Relaxed surfaces of HgBe3Te4 (P63mc)

Miller indices refer to the conventional cell with roughly a = 8.3 Å, c = 6.8 Å. A slab's termination, or an adsorbate's site, needn't be the most stable one. Unless it was free, the lattice is the bulk crystal's, which may come from another functional.

A (11-20) slab (18 Be, 6 Hg and 24 Te atoms), relaxed in r2SCAN with the first 16 atoms held:
48
Lattice="6.8451 0 0 0 14.3571 0 0 0 24.784" pbc="T T F"
Te 5.783 1.102 11.275
Te 2.361 13.255 11.275
Be 3.311 1.161 11.376
Be 6.734 13.196 11.376
Be 6.734 6.017 11.498
Be 3.311 8.34 11.498
Te 2.361 6.076 11.6
Te 5.783 8.281 11.6
Te 2.759 2.393 13.51
Hg 6.839 2.393 13.51
Be 3.311 4.856 13.51
Te 5.783 4.974 13.51
Te 2.361 9.384 13.51
Be 6.734 9.501 13.51
Hg 3.417 11.964 13.51
Te 6.181 11.964 13.51
Te 2.287 6.186 6.937
Te 5.71 8.171 6.937
Te 5.787 1.24 7.286
Te 2.365 13.117 7.286
Be 0.087 6.337 7.784
Be 3.509 8.02 7.784
Be 3.522 0.745 7.9
Be 0.1 13.612 7.9
Hg 3.336 4.923 9.193
Hg 6.758 9.434 9.193
Be 6.712 2.288 9.307
Be 3.289 12.069 9.307
Te 2.366 2.245 9.37
Te 6.133 4.769 9.432
Te 2.71 9.588 9.432
Te 5.788 12.112 9.37
Te 2.388 6.079 15.427
Te 5.81 8.278 15.427
Be 6.756 6.009 15.508
Be 3.333 8.348 15.508
Be 3.289 1.195 15.684
Be 6.712 13.163 15.684
Te 5.778 1.093 15.797
Te 2.356 13.264 15.797
Be 0.182 2.701 17.06
Be 3.604 11.656 17.06
Hg 3.66 4.412 17.286
Hg 0.238 9.946 17.286
Te 6.308 4.888 17.641
Te 2.885 9.469 17.641
Te 2.346 2.077 17.755
Te 5.769 12.28 17.755

A (10-10) slab (12 Be, 4 Hg and 16 Te atoms), relaxed in r2SCAN:
32
Lattice="6.8451 0 0 0 8.2891 0 0 0 26.2242" pbc="T T F"
Te 6.324 0 7.056
Te 5.782 4.145 7.081
Hg 3.708 0 7.54
Be 3.568 4.145 7.842
Be 6.621 2.149 8.291
Be 6.621 6.14 8.291
Te 2.308 2.213 8.437
Te 2.308 6.076 8.437
Te 5.745 2.242 10.603
Te 5.745 6.047 10.603
Be 3.277 2.119 10.725
Be 3.277 6.17 10.725
Te 2.317 4.145 11.739
Be 6.684 4.145 11.825
Te 2.711 0 11.945
Hg 6.785 0 11.883
Hg 3.362 4.145 14.342
Te 6.133 4.145 14.279
Be 3.262 0 14.399
Te 5.74 0 14.485
Be 6.7 2.025 15.499
Be 6.7 6.264 15.499
Te 2.322 1.902 15.621
Te 2.322 6.387 15.621
Te 5.73 1.931 17.787
Te 5.73 6.358 17.787
Be 3.199 1.996 17.933
Be 3.199 6.294 17.933
Be 0.145 0 18.382
Hg 0.285 4.145 18.684
Te 2.359 0 19.143
Te 2.901 4.145 19.168

A (11-20) slab (18 Be, 6 Hg and 24 Te atoms), relaxed in r2SCAN:
48
Lattice="6.8451 0 0 0 14.3571 0 0 0 26.5717" pbc="T T F"
Te 5.752 1.257 7.061
Te 2.33 13.1 7.061
Be 3.505 0.716 7.661
Be 0.083 13.641 7.661
Te 2.293 2.183 9.124
Be 6.614 2.355 9.112
Te 6.286 4.807 9.081
Te 2.864 9.55 9.081
Be 3.192 12.002 9.112
Te 5.716 12.174 9.124
Hg 3.653 4.563 9.506
Hg 0.231 9.794 9.506
Te 5.719 1.092 11.048
Te 2.296 13.265 11.048
Be 3.245 1.167 11.182
Be 6.698 5.928 11.227
Be 3.276 8.429 11.227
Be 6.667 13.19 11.182
Te 2.328 6.125 11.353
Te 5.751 8.232 11.353
Te 2.689 2.428 13.286
Hg 6.759 2.379 13.286
Be 3.276 4.902 13.286
Te 5.752 4.981 13.286
Te 2.329 9.377 13.286
Be 6.698 9.455 13.286
Te 6.111 11.929 13.286
Hg 3.337 11.978 13.286
Te 2.328 6.125 15.218
Te 5.751 8.232 15.218
Be 6.698 5.928 15.344
Be 3.276 8.429 15.344
Be 3.245 1.167 15.39
Be 6.667 13.19 15.39
Te 5.719 1.092 15.524
Te 2.296 13.265 15.524
Hg 3.653 4.563 17.066
Hg 0.231 9.794 17.066
Te 2.293 2.183 17.447
Te 5.716 12.174 17.447
Be 6.614 2.355 17.459
Te 6.286 4.807 17.491
Te 2.864 9.55 17.491
Be 3.192 12.002 17.459
Be 3.505 0.716 18.911
Be 0.083 13.641 18.911
Te 5.752 1.257 19.511
Te 2.33 13.1 19.511

A (21-30) slab (24 Be, 8 Hg and 32 Te atoms), relaxed in r2SCAN:
64
Lattice="6.8451 0 0 0 21.9308 0 0 0 24.2795" pbc="T T F"
Te 5.716 19.85 6.973
Te 5.758 8.697 7.205
Te 2.329 6.226 7.628
Te 2.822 17.156 7.659
Be 3.554 19.413 7.788
Be 3.513 8.268 7.883
Hg 0.164 17.658 7.922
Be 0.07 6.852 8.143
Te 5.734 1.44 8.163
Te 6.299 12.528 8.492
Te 2.262 21.305 8.552
Be 6.589 21.195 8.818
Be 3.557 1.352 8.996
Be 6.625 10.144 9.021
Hg 3.671 12.36 8.978
Te 2.302 9.959 9.074
Be 3.259 5.573 9.808
Te 5.751 5.655 9.851
Te 5.761 16.31 10.035
Be 3.286 16.437 9.951
Hg 6.744 3.009 10.17
Te 2.692 3.148 10.359
Be 6.699 14.028 10.386
Te 2.326 14.225 10.498
Hg 3.32 20.413 11.111
Te 5.728 9.257 11.167
Te 6.108 20.366 11.158
Be 3.244 9.327 11.283
Be 6.689 7.045 11.635
Te 2.322 7.063 11.553
Te 2.324 17.863 11.693
Be 6.683 17.926 11.655
Be 3.266 2.354 12.645
Be 3.261 13.403 12.625
Te 5.746 13.467 12.587
Te 5.744 2.336 12.727
Be 6.667 0.072 12.996
Te 2.305 0.142 13.112
Te 2.685 10.964 13.121
Hg 6.743 10.917 13.169
Te 5.749 17.105 13.782
Te 6.114 6.251 13.92
Be 3.277 17.302 13.894
Hg 3.321 6.39 14.109
Te 2.338 15.02 14.245
Be 6.709 14.892 14.328
Te 2.329 3.744 14.428
Be 6.681 3.826 14.472
Te 5.724 21.371 15.206
Be 0.134 8.047 15.283
Hg 0.249 18.97 15.301
Be 3.203 21.186 15.258
Be 3.166 10.135 15.461
Te 5.685 10.025 15.727
Te 2.876 18.802 15.788
Be 3.492 2.547 16.137
Te 2.311 7.959 16.117
Be 0.09 1.131 16.396
Hg 3.586 13.671 16.358
Be 0.132 11.916 16.492
Te 6.245 14.173 16.62
Te 5.751 3.173 16.651
Te 2.335 0.701 17.074
Te 2.293 11.48 17.306
